Relaxed structures: GeBr2

In GeBr2, every Ge atom was replaced by Zn or Sn. Each began in the structure of GeBr2, and the atoms and the lattice relaxed within its symmetry.

GeBr2 (P-3m1), relaxed in rev-vdW-DF2 (VASP):
{"group": "P-3m1", "cell": {"a": 4.013, "c": 6.313}, "sites": [["Br", "2d", "1/3", "2/3", 0.2578], ["Ge", "1a", 0, 0, 0]]}

GeBr2 (P-3m1), relaxed in LDA (GPAW):
{"group": "P-3m1", "cell": {"a": 3.919, "c": 6.111}, "sites": [["Br", "2d", "1/3", "2/3", 0.2611], ["Ge", "1a", 0, 0, 0]]}

GeBr2 (P-3m1), relaxed in BEEF-vdW (VASP):
{"group": "P-3m1", "cell": {"a": 4.118, "c": 6.709}, "sites": [["Br", "2d", "1/3", "2/3", 0.2421], ["Ge", "1a", 0, 0, 0]]}

GeBr2 (P-3m1), relaxed in vdW-DF-C09 (SIESTA):
{"group": "P-3m1", "cell": {"a": 3.99, "c": 6.186}, "sites": [["Br", "2d", "1/3", "2/3", 0.2654], ["Ge", "1a", 0, 0, 0]]}

ZnBr2 (P-3m1), relaxed in rev-vdW-DF2 (VASP):
{"group": "P-3m1", "cell": {"a": 3.76, "c": 6.199}, "sites": [["Br", "2d", "1/3", "2/3", 0.2403], ["Zn", "1a", 0, 0, 0]]}

ZnBr2 (P-3m1), relaxed in BEEF-vdW (VASP):
{"group": "P-3m1", "cell": {"a": 3.839, "c": 6.598}, "sites": [["Br", "2d", "1/3", "2/3", 0.227], ["Zn", "1a", 0, 0, 0]]}

ZnBr2 (P-3m1), relaxed in r2SCAN+rVV10 (VASP):
{"group": "P-3m1", "cell": {"a": 3.733, "c": 6.215}, "sites": [["Br", "2d", "1/3", "2/3", 0.2377], ["Zn", "1a", 0, 0, 0]]}

SnBr2 (P-3m1), relaxed in rev-vdW-DF2 (VASP):
{"group": "P-3m1", "cell": {"a": 4.322, "c": 6.307}, "sites": [["Br", "2d", "1/3", "2/3", 0.2677], ["Sn", "1a", 0, 0, 0]]}

SnBr2 (P-3m1), relaxed in LDA (GPAW):
{"group": "P-3m1", "cell": {"a": 4.22, "c": 6.102}, "sites": [["Br", "2d", "1/3", "2/3", 0.2722], ["Sn", "1a", 0, 0, 0]]}

SnBr2 (P-3m1), relaxed in BEEF-vdW (VASP):
{"group": "P-3m1", "cell": {"a": 4.436, "c": 6.693}, "sites": [["Br", "2d", "1/3", "2/3", 0.2511], ["Sn", "1a", 0, 0, 0]]}

SnBr2 (P-3m1), relaxed in vdW-DF-C09 (SIESTA):
{"group": "P-3m1", "cell": {"a": 4.284, "c": 6.167}, "sites": [["Br", "2d", "1/3", "2/3", 0.277], ["Sn", "1a", 0, 0, 0]]}

SnBr2 (P-3m1), held on the lattice of GeBr2, relaxed in rev-vdW-DF2 (VASP):
{"group": "P-3m1", "cell": {"a": 4.014, "c": 6.315}, "sites": [["Br", "2d", "1/3", "2/3", 0.2885], ["Sn", "1a", 0, 0, 0]]}

SnBr2 (P-3m1), held on the lattice of GeBr2, relaxed in BEEF-vdW (VASP):
{"group": "P-3m1", "cell": {"a": 4.118, "c": 6.703}, "sites": [["Br", "2d", "1/3", "2/3", 0.2721], ["Sn", "1a", 0, 0, 0]]}

SnBr2 (P-3m1), held on the lattice of GeBr2, relaxed in r2SCAN+rVV10 (VASP):
{"group": "P-3m1", "cell": {"a": 3.987, "c": 6.322}, "sites": [["Br", "2d", "1/3", "2/3", 0.2869], ["Sn", "1a", 0, 0, 0]]}
